Relaxed structures: P-6m2 MoP(10-10) on Fm-3m Mg2Ge(111)

5 cells of MoP(10-10) on 3 of Mg2Ge(111), with [1-213] along [10-1]; the film is strained by +3.0% and −1.2% in the plane and −0.6% along its normal. The learned potential PET-MAD placed the film on the substrate, for up to three pairs of terminations. DFT then relaxed up to 6 Å on each side of the interface, with the rest of the substrate held and the rest of the film rigid, and the same atoms of each slab alone.

The interface (21 Ge, 42 Mg, 25 Mo and 25 P atoms), relaxed in r2SCAN+rVV10:
113
Lattice="4.4848 0 0 -2.2424 11.6519 0 0 0 51.2" pbc="T T F"
Mg -0.001 2.59 6.689
Mg 2.242 6.474 6.689
Mg -0.001 10.358 6.689
Ge 4.483 0 7.391
Ge 2.241 3.883 7.391
Ge -0.002 7.768 7.391
Mg 2.243 1.295 8.389
Mg 0.001 5.179 8.389
Mg 2.243 9.063 8.389
Mg 0.001 0 10.188
Mg 2.244 3.884 10.188
Mg 0.001 7.768 10.188
Ge 2.243 1.295 11.129
Ge 0 5.179 11.129
Ge 2.243 9.063 11.129
Mg 0 2.589 12.028
Mg 2.242 6.473 12.028
Mg 0 10.357 12.028
Mg 2.242 1.295 13.859
Mg 0 5.179 13.859
Mg 2.242 9.063 13.859
Ge 0 2.589 14.775
Ge 2.242 6.473 14.775
Ge 0 10.357 14.775
Mg 0 0 15.69
Mg 2.242 3.884 15.69
Mg 0 7.768 15.69
Mg 0 2.589 17.521
Mg 2.242 6.473 17.521
Mg 0 10.357 17.521
Ge 0 0 18.437
Ge 2.242 3.884 18.437
Ge 0 7.768 18.437
Mg 2.242 1.295 19.352
Mg 0 5.179 19.352
Mg 2.242 9.063 19.352
Mg 0 0 21.183
Mg 2.242 3.884 21.183
Mg 0 7.768 21.183
Ge 2.242 1.295 22.098
Ge 0 5.179 22.098
Ge 2.242 9.063 22.098
Mg 0 2.589 23.014
Mg 2.242 6.473 23.014
Mg 0 10.357 23.014
Mg 2.242 1.295 24.845
Mg 0 5.179 24.845
Mg 2.242 9.063 24.845
Ge 0.002 2.597 25.705
Ge 2.243 6.497 25.833
Ge 0.002 10.324 25.757
Mg 0.002 0.006 26.66
Mg 2.245 3.881 26.68
Mg 0 7.763 26.733
Mg 0.001 2.619 28.471
Mg 0.001 10.399 28.54
Mg 2.242 6.421 28.731
Ge 0.004 0.043 29.329
Ge 2.244 3.849 29.371
Ge -0.001 7.754 29.739
Mg 2.251 1.321 30.274
Mg 2.245 9.187 30.404
Mg 0.01 4.949 30.659
P -0.027 7.823 32.499
P 2.206 5.53 32.571
P 2.209 0.84 32.735
P -0.032 3.182 32.666
P 2.218 10.186 32.7
Mo -0.039 5.511 33.646
Mo 2.215 7.837 33.64
Mo -0.032 0.866 33.726
Mo 2.208 3.184 33.699
Mo -0.021 10.165 33.696
P 1.096 2.031 35.514
P 3.334 4.365 35.485
P 1.089 6.685 35.463
P -1.156 8.991 35.482
P 1.087 11.332 35.512
Mo 3.334 2.022 36.419
Mo 1.091 4.356 36.408
Mo -1.155 6.681 36.406
Mo 1.09 9.005 36.411
Mo -1.154 11.338 36.417
P 2.211 0.855 38.261
P -0.031 3.185 38.261
P 2.211 5.515 38.261
P -0.031 7.846 38.261
P 2.211 10.176 38.261
Mo -0.031 0.855 39.187
Mo 2.211 3.185 39.187
Mo -0.031 5.515 39.187
Mo 2.211 7.846 39.187
Mo -0.031 10.176 39.187
P 1.09 2.018 41.042
P 3.332 4.348 41.042
P 1.09 6.678 41.042
P -1.152 9.009 41.042
P 1.09 11.339 41.042
Mo 3.334 2.018 41.958
Mo 1.092 4.348 41.958
Mo -1.151 6.679 41.958
Mo 1.092 9.009 41.958
Mo -1.151 11.339 41.958
P 2.216 0.852 43.855
P -0.027 3.182 43.855
P 2.216 5.512 43.855
P -0.026 7.843 43.855
P 2.216 10.173 43.855
Mo -0.026 0.852 44.541
Mo 2.217 3.182 44.541
Mo -0.026 5.513 44.541
Mo 2.217 7.843 44.541
Mo -0.026 10.173 44.541

The strained slab of P-6m2 MoP(10-10) alone (25 Mo and 25 P atoms), relaxed in r2SCAN+rVV10:
50
Lattice="4.4848 0 0 -2.2424 11.6519 0 0 0 25.6" pbc="T T F"
P 2.213 0.862 6.845
P -0.029 3.192 6.845
P 2.213 5.523 6.845
P -0.03 7.853 6.845
P 2.213 10.184 6.845
Mo -0.03 0.862 7.86
Mo 2.213 3.192 7.86
Mo -0.029 5.523 7.86
Mo 2.213 7.853 7.86
Mo -0.03 10.184 7.86
P 1.092 2.027 9.666
P 3.334 4.358 9.666
P 1.092 6.688 9.666
P -1.151 9.018 9.666
P 1.092 11.349 9.666
Mo 3.334 2.027 10.586
Mo 1.092 4.357 10.586
Mo -1.151 6.688 10.586
Mo 1.092 9.018 10.586
Mo -1.151 11.349 10.586
P 2.213 0.862 12.437
P -0.03 3.192 12.437
P 2.213 5.523 12.437
P -0.03 7.853 12.437
P 2.213 10.184 12.437
Mo -0.03 0.862 13.363
Mo 2.213 3.192 13.363
Mo -0.03 5.523 13.363
Mo 2.213 7.853 13.363
Mo -0.03 10.184 13.363
P 1.092 2.025 15.218
P 3.334 4.356 15.218
P 1.092 6.686 15.218
P -1.151 9.016 15.218
P 1.092 11.347 15.218
Mo 3.336 2.026 16.134
Mo 1.093 4.356 16.134
Mo -1.149 6.686 16.134
Mo 1.093 9.017 16.134
Mo -1.149 11.347 16.134
P 2.218 0.859 18.031
P -0.025 3.189 18.031
P 2.218 5.52 18.031
P -0.025 7.85 18.031
P 2.218 10.181 18.031
Mo -0.024 0.859 18.717
Mo 2.219 3.19 18.717
Mo -0.024 5.52 18.717
Mo 2.219 7.85 18.717
Mo -0.024 10.181 18.717
